Relaxed structures from a DFT study of interstitial O in amorphous Ga-Zn oxide (Ga:Zn = 1:1)

They can include metastable forms and reference structures, such as a clean host or a free molecule. Learned potentials proposed many of the starting structures, and made any amorphous part.

A periodic cell (Ga36O91Zn36), relaxed in r2SCAN:
163
Lattice="12.613 0 0 0 12.613 0 0 0 12.613" pbc="T T T"
O 4.552 8.74 0.027
O 10.344 0.64 0.127
O 12.085 10.617 0.062
O 2.607 10.488 0.188
Zn 6.104 6.98 0.369
O 12.591 7.456 0.521
O 6.734 1.141 0.631
O 8.652 10.915 0.604
Zn 6.787 3.087 0.809
O 6.994 8.646 1.035
O 0.834 3.166 1.075
Zn 9.061 5.244 1.123
O 3.985 0.143 1.186
O 11.106 5.105 1.277
Zn 8.955 8.657 1.344
Zn 9.449 1.821 1.407
Zn 3.969 2.126 1.356
O 8.517 3.47 1.419
Zn 0.287 1.34 1.487
Ga 3.439 9.29 1.474
Ga 5.815 12.47 1.647
Ga 4.388 5.307 1.698
Ga 12.133 11.024 1.834
O 5.227 3.634 1.899
O 0.913 12.239 1.927
O 5.717 6.464 2.242
Ga 0.451 7.881 2.232
O 11.277 2.029 2.375
O 2.756 5.267 2.401
O 8.741 6.724 2.384
O 2.279 8.192 2.434
Ga 8.854 11.446 2.374
Ga 1.841 3.747 2.502
Ga 11.474 3.829 2.552
Zn 2.716 12.226 2.602
O 6.884 11.48 2.739
O 12.369 9.492 2.848
O 4.59 9.765 2.845
O 10.726 11.661 2.764
O 8.826 0.68 2.89
O 2.737 2.178 2.887
Zn 6.57 9.558 2.861
O 8.813 9.632 3.029
O 5.542 1.219 3.093
Ga 7.128 6.747 3.386
Zn 10.389 6.397 3.484
O 12.319 6.734 3.502
O 0.399 4.005 3.629
Zn 10.698 0.708 3.735
Zn 5.861 3.669 3.736
O 10.251 4.395 3.882
O 4.633 0.497 4.028
Zn 7.285 0.839 3.982
O 2.676 11.199 4.212
Zn 2.408 7.773 4.35
O 6.95 8.307 4.401
O 6.893 5.295 4.501
Ga 3.511 1.908 4.582
Zn 8.493 4.086 4.622
Ga 12.222 10.031 4.646
Ga 4.144 10.224 4.612
Ga 0.501 5.535 4.689
O 7.243 2.659 4.802
Ga 8.917 8.96 4.758
O 9.549 7.22 5.015
O 4.411 3.452 5.084
O 12.489 11.802 5.123
O 2.149 6.065 5.184
O 10.527 9.872 5.268
O 0.813 8.838 5.379
O 10.43 1.63 5.489
O 2.219 1.319 5.624
Zn 1.73 12.115 5.636
Zn 10.857 3.535 5.665
O 3.526 8.739 5.684
O 5.527 10.629 5.729
O 7.624 12.605 5.715
Zn 3.243 4.765 6.08
O 12.181 4.848 6.123
Zn 5.986 2.705 6.334
Zn 6.371 5.701 6.351
Zn 6.517 8.97 6.377
O 8.315 9.663 6.437
Zn 11.764 0.291 6.512
Ga 8.968 0.947 6.476
O 9.264 4.551 6.496
Ga 9.29 6.419 6.63
Ga 6.064 12.14 6.603
Ga 1.952 9.3 6.697
O 5.13 1.121 6.869
Ga 9.896 10.447 6.906
O 7.613 6.949 7.134
O 4.541 5.842 7.208
O 2.105 11.007 7.278
O 2.395 3.702 7.447
O 10.008 12.233 7.353
Zn 2.146 1.778 7.485
O 6.503 4.11 7.517
Zn 4.051 7.684 7.542
O 0.335 1.098 7.658
O 10.761 6.753 7.767
Ga 11.954 5.332 7.86
O 8.531 1.84 7.987
Zn 8.365 3.755 8.091
O 5.636 8.642 8.128
O 2.255 8.24 8.166
O 11.035 9.821 8.187
O 5.96 11.941 8.472
O 11.257 3.853 8.709
Ga 5.073 4.728 8.712
O 3.04 0.612 8.809
Ga 4.852 0.914 8.754
O 0.824 5.826 8.832
Zn 12.311 2.175 9.021
Zn 7.087 7.488 8.964
Ga 10.727 8.188 8.954
Ga 2.364 11.544 9.041
Ga 1.99 4.348 9.078
O 4.784 2.869 9.176
Zn 9.292 0.619 9.258
Zn 5.549 10.24 9.281
Ga 1.175 7.54 9.494
O 9.017 7.853 9.649
Zn 11.691 11.212 9.559
O 6.231 5.842 9.719
O 11.152 0.703 9.859
O 3.478 5.071 9.9
O 1.228 2.982 10.032
O 8.736 4.258 9.97
O 12.19 8.236 10.093
O 0.92 11.228 10.115
O 3.746 10.724 10.151
Ga 10.542 4.195 10.395
O 6.806 9.399 10.643
O 10.092 10.784 10.581
O 8.237 0.136 10.803
O 5.054 0.827 10.791
Zn 8.746 9.452 10.818
Ga 7.217 4.823 10.879
O 2.344 7.565 10.913
Ga 4.642 2.712 10.994
O 10.999 5.819 11.143
Zn 3.147 9.237 11.266
Zn 9.362 6.825 11.355
Ga 11.526 1.346 11.547
Ga 2.957 5.917 11.503
Ga 6.656 0.341 11.591
O 11.375 3.143 11.593
O 6.235 3.453 11.585
Ga 1.404 3.026 11.891
O 1.322 5.061 11.917
Ga 9.507 11.845 11.942
Zn 3.929 11.857 11.948
Zn 11.724 8.858 11.988
O 0.668 1.053 12.073
Zn 1.027 11.625 12.064
O 3.295 2.804 12.216
O 7.797 5.968 12.231
O 9.814 8.434 12.291
Ga 6.197 9.649 12.354
Ga 12.266 5.715 12.532
O 5.838 11.436 12.473
O 4.438 5.878 12.553

A periodic cell (Ga36O91Zn36), relaxed in HSE06:
163
Lattice="12.613 0 0 0 12.613 0 0 0 12.613" pbc="T T T"
O 4.548 8.75 0.031
O 10.349 0.64 0.117
O 12.086 10.594 0.079
O 2.605 10.488 0.199
Zn 6.116 6.969 0.373
O 12.593 7.442 0.535
O 6.702 1.144 0.626
O 8.65 10.919 0.597
Zn 6.783 3.085 0.806
O 6.985 8.646 1.028
O 0.847 3.161 1.069
Zn 9.066 5.236 1.125
O 3.986 0.133 1.201
O 11.113 5.095 1.281
Zn 8.941 8.647 1.343
Zn 9.454 1.822 1.397
Zn 3.973 2.119 1.362
O 8.517 3.465 1.394
Zn 0.277 1.341 1.475
Ga 3.438 9.283 1.478
Ga 4.391 5.303 1.688
Ga 5.813 12.471 1.653
Ga 12.124 11.018 1.845
O 5.229 3.637 1.9
O 0.893 12.24 1.931
O 5.727 6.447 2.239
Ga 0.452 7.881 2.238
O 11.275 2.037 2.371
O 2.763 5.26 2.384
O 8.741 6.717 2.386
O 2.275 8.194 2.437
Ga 8.847 11.439 2.366
Ga 1.84 3.75 2.495
Ga 11.473 3.83 2.561
Zn 2.694 12.212 2.59
O 6.883 11.472 2.726
O 4.584 9.755 2.849
O 10.716 11.658 2.763
O 8.817 0.673 2.869
O 2.74 2.191 2.89
O 12.377 9.491 2.857
Zn 6.565 9.556 2.856
O 8.819 9.631 3.026
O 5.542 1.204 3.103
Ga 7.129 6.748 3.387
Zn 10.389 6.39 3.495
O 12.321 6.734 3.506
O 0.402 4.011 3.619
Zn 10.676 0.716 3.716
Zn 5.85 3.688 3.741
O 10.249 4.388 3.886
O 4.659 0.528 4.038
Zn 7.298 0.859 3.983
O 2.685 11.2 4.206
Zn 2.411 7.773 4.36
O 6.954 8.307 4.391
O 6.891 5.306 4.507
Ga 3.51 1.914 4.578
Zn 8.486 4.1 4.642
Ga 4.145 10.227 4.61
Ga 0.503 5.534 4.686
Ga 8.921 8.955 4.749
Ga 12.232 10.015 4.657
O 7.233 2.674 4.791
O 9.543 7.216 5.016
O 4.403 3.455 5.084
O 12.501 11.775 5.144
O 2.152 6.053 5.167
O 10.54 9.842 5.271
O 0.824 8.831 5.39
O 10.418 1.625 5.479
O 2.238 1.305 5.623
Zn 1.741 12.105 5.635
O 7.614 0.016 5.724
Zn 10.861 3.534 5.667
O 3.531 8.748 5.686
O 5.519 10.648 5.726
Zn 3.243 4.77 6.093
O 12.186 4.852 6.12
Zn 5.976 2.71 6.325
Zn 6.38 5.7 6.366
Zn 6.521 9.005 6.371
O 8.323 9.67 6.415
Zn 11.764 0.296 6.497
Ga 8.978 0.934 6.483
O 9.27 4.552 6.498
Ga 9.3 6.417 6.63
Ga 6.055 12.156 6.603
Ga 1.962 9.298 6.703
O 5.131 1.13 6.882
Ga 9.906 10.436 6.894
O 7.631 6.941 7.138
O 4.548 5.841 7.218
O 2.104 10.998 7.289
O 10.016 12.218 7.335
Zn 2.136 1.784 7.475
O 2.398 3.71 7.459
O 6.502 4.104 7.521
O 0.309 1.163 7.62
Zn 4.058 7.684 7.553
O 10.768 6.755 7.761
Ga 11.962 5.337 7.854
O 8.556 1.834 7.987
Zn 8.364 3.745 8.092
O 5.647 8.646 8.119
O 2.255 8.23 8.163
O 11.021 9.815 8.191
O 5.947 11.944 8.466
O 11.26 3.874 8.714
Ga 5.074 4.725 8.717
O 3.034 0.608 8.803
Ga 4.842 0.915 8.756
O 0.828 5.825 8.829
Zn 12.305 2.188 9.025
Zn 7.09 7.481 8.954
Ga 10.731 8.183 8.951
Ga 2.366 11.542 9.047
Ga 1.993 4.348 9.087
O 4.781 2.873 9.182
Zn 9.29 0.621 9.273
Zn 5.552 10.243 9.283
Ga 1.178 7.534 9.492
O 9.025 7.857 9.647
Zn 11.684 11.209 9.559
O 6.236 5.835 9.718
O 11.154 0.711 9.857
O 3.476 5.075 9.904
O 1.226 2.991 10.042
O 8.739 4.262 9.97
O 12.193 8.229 10.086
O 0.916 11.236 10.11
O 3.74 10.719 10.153
Ga 10.542 4.203 10.394
O 10.075 10.808 10.576
O 6.807 9.413 10.651
O 8.228 0.155 10.818
O 5.057 0.831 10.783
Zn 8.752 9.453 10.819
Ga 7.223 4.821 10.876
O 2.342 7.563 10.908
Ga 4.65 2.709 10.994
O 10.999 5.814 11.16
Zn 9.365 6.829 11.345
Zn 3.142 9.236 11.277
Ga 11.526 1.35 11.541
Ga 2.955 5.919 11.502
Ga 6.644 0.339 11.595
O 11.36 3.138 11.581
O 6.233 3.461 11.582
Ga 1.419 3.021 11.892
O 1.326 5.061 11.925
Ga 9.495 11.857 11.941
Zn 11.725 8.836 11.999
Zn 3.932 11.843 11.964
O 0.661 1.051 12.071
Zn 1.004 11.613 12.063
O 3.303 2.792 12.213
O 7.805 5.964 12.223
O 9.81 8.435 12.29
Ga 6.191 9.652 12.354
Ga 12.27 5.705 12.539
O 5.836 11.436 12.474
O 4.432 5.889 12.554

A periodic cell (Ga36O91Zn36, charge -1, net moment 1 μB), relaxed in r2SCAN:
163
Lattice="12.613 0 0 0 12.613 0 0 0 12.613" pbc="T T T"
O 4.576 8.728 0.02
O 12.101 10.562 0.019
O 10.29 0.721 0.112
O 2.605 10.464 0.218
Zn 6.131 6.99 0.335
O 12.598 7.465 0.617
O 8.579 10.977 0.569
O 6.61 1.155 0.795
Zn 6.755 3.083 0.972
O 7.009 8.621 1.037
O 0.915 3.141 1.135
Zn 9.104 5.202 1.138
O 3.917 0.162 1.207
Zn 3.885 2.136 1.314
O 11.111 5.038 1.272
Zn 8.978 8.623 1.341
Zn 0.227 1.338 1.455
Zn 9.452 1.77 1.533
Ga 3.461 9.249 1.471
Ga 4.37 5.273 1.553
O 8.45 3.469 1.79
Ga 12.106 10.965 1.789
O 0.846 12.223 1.841
Ga 5.67 12.548 1.889
O 5.15 3.613 1.964
O 5.797 6.338 2.186
Ga 0.524 7.892 2.348
O 11.272 2.021 2.415
O 8.819 6.735 2.353
O 2.383 8.074 2.448
Ga 8.814 11.456 2.358
O 2.843 5.233 2.487
Zn 2.599 12.165 2.513
Ga 1.898 3.697 2.603
Ga 11.54 3.821 2.594
O 10.698 11.687 2.638
O 6.852 11.456 2.754
O 2.799 2.125 2.94
Zn 6.576 9.528 2.87
O 12.434 9.527 2.91
O 4.602 9.678 2.867
O 8.777 0.655 2.991
O 8.806 9.638 2.994
Ga 7.223 6.696 3.362
Zn 10.403 6.389 3.54
O 12.335 6.701 3.518
O 5.297 0.911 3.553
O 0.444 4.008 3.67
Zn 10.766 0.621 3.801
Zn 5.42 4.369 3.802
Zn 8.428 3.663 3.894
O 10.257 4.39 3.85
Zn 7.163 0.654 4.1
Zn 3.139 7.194 4.107
O 2.767 11.284 4.161
O 7.165 5.127 4.359
O 7.002 8.254 4.364
Ga 3.883 1.729 4.455
O 4.801 6.198 4.617
Ga 4.091 10.14 4.626
Ga 0.504 5.553 4.748
Ga 12.124 10.146 4.699
Ga 8.916 9.018 4.762
O 9.628 7.317 5.034
O 12.466 11.96 5.036
O 7.725 2.359 5.132
O 4.534 3.351 5.157
O 10.366 10.191 5.188
O 2.164 5.982 5.258
O 10.483 1.664 5.488
O 2.638 1.167 5.595
O 3.396 8.666 5.594
O 0.411 8.912 5.648
Zn 1.723 12.131 5.605
Zn 10.684 3.616 5.665
O 5.491 10.55 5.744
O 7.717 12.375 5.783
Zn 3.287 4.67 6.113
O 12.143 4.852 6.122
Zn 6.28 5.72 6.198
Ga 8.825 1.17 6.33
Zn 6.16 2.688 6.296
Zn 6.514 8.886 6.386
Zn 11.695 0.383 6.536
O 8.305 9.586 6.497
Ga 9.252 6.445 6.598
Ga 1.854 9.237 6.608
O 9.359 4.629 6.673
Ga 6.14 12.021 6.661
O 5.314 1.079 6.873
Ga 9.764 10.617 6.897
O 7.531 6.952 7.037
O 2.136 10.961 7.206
O 4.47 5.822 7.288
Zn 2.268 1.72 7.388
O 6.498 4.178 7.449
O 9.954 12.379 7.368
O 2.389 3.638 7.45
Zn 3.993 7.675 7.514
O 0.442 1.064 7.595
Ga 11.878 5.346 7.846
O 10.737 6.81 7.759
O 8.432 1.882 7.977
Zn 8.349 3.799 8.096
O 2.22 8.253 8.136
O 5.598 8.592 8.15
O 10.913 9.921 8.167
O 5.971 11.868 8.521
Ga 4.928 0.887 8.747
Ga 5.105 4.712 8.698
O 3.115 0.574 8.77
O 11.319 3.842 8.753
O 0.793 5.819 8.811
Zn 7.079 7.424 8.913
Ga 10.689 8.262 8.891
Zn 12.383 2.144 8.957
Ga 1.96 4.335 9.049
Ga 2.365 11.522 8.969
Zn 9.234 0.644 9.193
O 4.892 2.853 9.202
Zn 5.52 10.179 9.319
Ga 1.135 7.548 9.44
Zn 11.646 11.266 9.524
O 8.984 7.871 9.631
O 11.126 0.774 9.828
O 6.267 5.791 9.753
O 3.461 5.025 9.891
O 1.228 2.982 10.047
O 8.772 4.233 10.016
O 12.158 8.276 10.046
O 0.897 11.288 10.055
O 3.708 10.701 10.154
Ga 10.592 4.209 10.412
O 10.023 10.891 10.556
O 6.807 9.422 10.683
O 8.169 0.279 10.848
O 5.048 0.82 10.843
Zn 8.749 9.487 10.8
Ga 7.249 4.767 10.915
O 2.296 7.567 10.884
Ga 4.68 2.701 11.012
O 11.013 5.847 11.175
Zn 9.358 6.841 11.32
Zn 3.141 9.215 11.275
Ga 2.92 5.916 11.437
Ga 11.493 1.392 11.519
Ga 6.616 0.344 11.739
O 11.411 3.189 11.656
O 6.257 3.443 11.708
Ga 1.38 3.044 11.903
Zn 3.926 11.836 11.95
Ga 9.427 11.935 11.92
O 1.315 5.069 11.961
Zn 11.748 8.795 11.98
Zn 0.996 11.627 12.011
O 0.631 1.068 12.063
O 3.296 2.849 12.198
O 7.853 5.91 12.271
O 9.813 8.455 12.268
Ga 6.223 9.691 12.394
O 4.428 5.916 12.475
O 5.785 11.443 12.548
Ga 12.267 5.739 12.578

A periodic cell (Ga36O91Zn36, charge -1, net moment 1 μB), relaxed in HSE06:
163
Lattice="12.613 0 0 0 12.613 0 0 0 12.613" pbc="T T T"
O 4.559 8.742 0.024
O 12.106 10.549 0.05
O 10.282 0.725 0.101
O 2.603 10.479 0.234
Zn 6.165 6.964 0.341
O 12.591 7.456 0.622
O 8.583 10.98 0.569
O 6.602 1.155 0.784
Zn 6.747 3.082 0.969
O 6.995 8.622 1.028
O 0.929 3.133 1.125
Zn 9.109 5.197 1.143
O 3.927 0.161 1.218
Zn 3.882 2.136 1.317
O 11.117 5.031 1.27
Zn 8.959 8.624 1.34
Zn 0.22 1.343 1.45
Zn 9.445 1.774 1.522
Ga 4.374 5.277 1.538
Ga 3.457 9.25 1.476
O 8.441 3.469 1.79
Ga 12.104 10.97 1.813
O 0.829 12.234 1.872
Ga 5.674 12.565 1.897
O 5.146 3.62 1.958
O 5.816 6.311 2.182
Ga 0.511 7.896 2.345
O 11.264 2.033 2.405
O 2.84 5.235 2.448
O 8.818 6.729 2.357
O 2.362 8.09 2.441
Ga 8.807 11.454 2.353
Zn 2.592 12.155 2.503
Ga 1.896 3.711 2.59
Ga 11.533 3.825 2.598
O 10.687 11.691 2.643
O 6.843 11.459 2.747
O 2.804 2.153 2.945
Zn 6.571 9.529 2.867
O 12.43 9.527 2.922
O 4.593 9.659 2.876
O 8.764 0.653 2.974
O 8.802 9.643 2.995
Ga 7.227 6.692 3.366
O 12.336 6.704 3.52
O 5.302 0.93 3.552
Zn 10.402 6.387 3.55
O 0.442 4.018 3.653
Zn 10.731 0.642 3.781
Zn 5.407 4.387 3.796
Zn 8.42 3.669 3.896
O 10.255 4.388 3.852
Zn 7.166 0.655 4.106
Zn 3.101 7.23 4.112
O 2.787 11.29 4.157
Ga 3.884 1.746 4.449
O 7.157 5.131 4.371
O 7.009 8.25 4.355
O 4.795 6.244 4.575
Ga 4.095 10.14 4.628
Ga 0.506 5.553 4.743
Ga 12.136 10.128 4.717
Ga 8.916 9.015 4.756
O 9.624 7.316 5.036
O 7.732 2.356 5.136
O 12.489 11.927 5.061
O 4.539 3.364 5.156
O 2.174 5.955 5.229
O 10.379 10.165 5.193
O 10.478 1.659 5.48
O 2.659 1.163 5.594
O 3.393 8.676 5.598
Zn 1.745 12.123 5.604
Zn 10.689 3.618 5.667
O 0.426 8.9 5.663
O 5.487 10.56 5.746
O 7.704 12.384 5.793
Zn 3.27 4.655 6.132
O 12.149 4.858 6.119
Zn 6.325 5.692 6.217
Ga 8.828 1.163 6.331
Zn 6.162 2.683 6.295
Zn 6.519 8.901 6.384
Zn 11.698 0.379 6.517
O 8.306 9.597 6.478
Ga 9.268 6.448 6.602
Ga 1.862 9.235 6.625
O 9.371 4.636 6.678
Ga 6.132 12.026 6.668
O 5.319 1.081 6.889
Ga 9.771 10.609 6.888
O 7.552 6.95 7.043
O 2.14 10.953 7.222
O 4.496 5.805 7.27
Zn 2.256 1.717 7.381
O 9.956 12.367 7.356
O 2.374 3.636 7.469
O 6.509 4.159 7.466
Zn 3.998 7.654 7.518
O 0.425 1.09 7.581
Ga 11.886 5.35 7.84
O 10.749 6.814 7.757
O 8.454 1.876 7.974
Zn 8.366 3.79 8.097
O 2.224 8.233 8.136
O 5.601 8.586 8.141
O 10.902 9.917 8.17
O 5.956 11.864 8.52
Ga 5.11 4.707 8.697
O 3.11 0.571 8.771
Ga 4.918 0.884 8.751
O 11.326 3.856 8.755
O 0.793 5.817 8.813
Zn 7.08 7.42 8.908
Ga 10.695 8.261 8.891
Zn 12.378 2.148 8.96
Ga 2.367 11.521 8.977
Ga 1.957 4.335 9.064
Zn 9.236 0.637 9.195
O 4.881 2.858 9.208
Zn 5.516 10.172 9.318
Ga 1.135 7.541 9.442
Zn 11.639 11.266 9.519
O 8.995 7.873 9.63
O 6.274 5.782 9.75
O 11.125 0.776 9.832
O 3.456 5.042 9.884
O 8.781 4.235 10.017
O 12.161 8.273 10.042
O 1.22 2.989 10.06
O 0.894 11.288 10.053
O 3.7 10.696 10.158
Ga 10.597 4.213 10.409
O 10.024 10.889 10.567
O 6.802 9.418 10.687
O 8.165 0.27 10.849
O 5.06 0.824 10.835
Zn 8.749 9.483 10.805
Ga 7.257 4.762 10.908
O 2.29 7.567 10.885
Ga 4.693 2.696 11.013
O 11.02 5.841 11.181
Zn 9.37 6.841 11.312
Zn 3.125 9.22 11.289
Ga 2.924 5.923 11.435
Ga 11.489 1.396 11.518
O 11.395 3.184 11.649
Ga 6.614 0.335 11.737
O 6.262 3.447 11.702
Ga 1.396 3.044 11.906
Ga 9.424 11.937 11.92
O 1.324 5.071 11.966
Zn 11.739 8.791 11.99
Zn 0.969 11.621 12.007
Zn 3.934 11.826 11.962
O 0.618 1.06 12.065
O 3.305 2.838 12.191
O 7.868 5.899 12.26
O 9.806 8.45 12.271
Ga 6.203 9.683 12.387
O 4.431 5.928 12.469
O 5.79 11.438 12.538
Ga 12.273 5.734 12.579

A periodic cell (Ga36O91Zn36, charge -2), relaxed in r2SCAN:
163
Lattice="12.613 0 0 0 12.613 0 0 0 12.613" pbc="T T T"
O 4.588 8.732 0.01
O 12.12 10.55 0.023
O 10.298 0.729 0.101
O 2.613 10.457 0.229
Zn 6.141 7.015 0.255
O 8.525 11.038 0.53
O 12.604 7.459 0.635
O 6.612 1.162 0.795
Zn 6.742 3.091 0.995
O 7.012 8.644 1.028
O 0.921 3.149 1.138
O 3.913 0.163 1.21
Zn 9.026 5.241 1.21
Zn 3.871 2.135 1.322
O 11.076 5.043 1.267
Zn 8.957 8.475 1.413
Zn 0.246 1.343 1.468
Zn 9.462 1.77 1.523
Ga 4.404 5.25 1.508
Ga 3.471 9.219 1.477
O 8.459 3.45 1.768
Ga 12.123 10.954 1.792
O 0.857 12.221 1.837
Ga 5.671 12.557 1.888
O 5.133 3.578 1.98
O 5.891 6.247 2.002
Ga 8.824 11.446 2.324
O 11.283 2.027 2.41
O 8.721 6.725 2.444
Ga 0.546 7.879 2.373
O 2.889 5.227 2.477
O 2.406 8.052 2.462
Zn 2.609 12.132 2.509
Ga 1.91 3.716 2.605
Ga 11.541 3.835 2.587
O 10.707 11.695 2.607
O 6.856 11.464 2.75
O 2.777 2.122 2.948
Zn 6.604 9.534 2.857
O 12.456 9.528 2.923
O 4.621 9.661 2.868
O 8.785 0.646 2.981
O 8.832 9.645 2.975
Ga 6.931 6.665 3.492
O 12.299 6.707 3.52
O 5.294 0.897 3.561
Zn 10.335 6.382 3.564
O 0.449 4.033 3.657
Zn 10.756 0.622 3.787
Zn 5.38 4.426 3.836
Zn 8.435 3.628 3.867
O 10.265 4.376 3.852
Zn 7.17 0.623 4.099
Zn 3.317 7.103 4.125
O 2.761 11.248 4.154
Ga 3.881 1.736 4.447
O 7.225 5.04 4.355
O 7.034 8.318 4.389
O 5.062 6.304 4.527
Ga 4.096 10.115 4.626
Ga 0.505 5.581 4.745
Ga 12.114 10.141 4.706
Ga 8.912 9.017 4.757
O 12.473 11.956 5.031
O 7.736 2.324 5.129
O 9.69 7.356 5.086
O 4.51 3.353 5.164
O 2.18 5.972 5.217
O 10.35 10.224 5.178
O 10.49 1.659 5.482
O 2.661 1.137 5.599
O 3.403 8.661 5.619
Zn 1.73 12.113 5.596
Zn 10.688 3.619 5.659
O 0.386 8.916 5.679
O 5.479 10.566 5.752
O 7.724 12.354 5.794
Zn 3.266 4.677 6.128
O 12.151 4.859 6.12
Zn 6.175 5.766 6.167
Ga 8.823 1.169 6.323
Zn 6.166 2.716 6.267
Zn 6.514 8.896 6.379
Zn 11.698 0.38 6.525
O 8.314 9.575 6.52
Ga 9.232 6.444 6.598
Ga 1.853 9.232 6.607
O 9.393 4.633 6.701
Ga 6.136 12.033 6.665
O 5.337 1.101 6.883
Ga 9.757 10.625 6.897
O 7.508 6.935 7.032
O 2.133 10.959 7.208
O 4.41 5.819 7.34
Zn 2.268 1.711 7.379
O 2.35 3.627 7.445
O 6.479 4.206 7.43
O 9.959 12.386 7.372
Zn 3.991 7.685 7.505
O 0.442 1.05 7.596
Ga 11.859 5.348 7.839
O 10.716 6.808 7.784
O 8.435 1.896 7.965
Zn 8.321 3.814 8.079
O 2.21 8.262 8.145
O 5.601 8.599 8.152
O 10.916 9.929 8.164
O 5.965 11.875 8.525
Ga 5.101 4.723 8.703
O 3.12 0.575 8.767
Ga 4.933 0.903 8.751
O 11.33 3.837 8.757
O 0.779 5.823 8.808
Zn 12.389 2.143 8.95
Zn 7.083 7.424 8.902
Ga 10.678 8.274 8.893
Ga 1.945 4.335 9.043
Ga 2.368 11.523 8.967
Zn 9.243 0.67 9.182
O 4.898 2.864 9.208
Zn 5.526 10.183 9.32
Ga 1.117 7.553 9.439
Zn 11.646 11.262 9.526
O 8.979 7.89 9.648
O 11.13 0.775 9.83
O 6.272 5.793 9.759
O 3.439 5.005 9.904
O 1.226 2.976 10.048
O 8.773 4.215 10.009
O 12.145 8.289 10.054
O 0.899 11.298 10.057
O 3.705 10.702 10.157
Ga 10.592 4.208 10.41
O 10.027 10.887 10.565
O 6.811 9.444 10.69
O 8.164 0.311 10.827
O 5.049 0.835 10.843
Ga 7.259 4.765 10.916
O 2.276 7.573 10.884
Zn 8.753 9.484 10.857
Ga 4.677 2.718 11.018
O 11.021 5.85 11.161
Zn 9.375 6.846 11.322
Zn 3.144 9.211 11.278
Ga 2.89 5.916 11.432
Ga 11.509 1.397 11.518
Ga 6.618 0.357 11.739
O 11.426 3.193 11.651
O 6.254 3.454 11.719
Ga 1.373 3.054 11.904
Ga 9.419 11.965 11.896
O 1.29 5.07 11.961
Zn 11.74 8.784 12.003
Zn 1.004 11.624 12.016
Zn 3.918 11.838 11.95
O 0.64 1.068 12.069
O 3.288 2.848 12.2
O 7.873 5.925 12.245
O 9.806 8.448 12.316
O 4.402 5.912 12.435
Ga 6.237 9.72 12.402
O 5.772 11.463 12.542
Ga 12.246 5.74 12.591
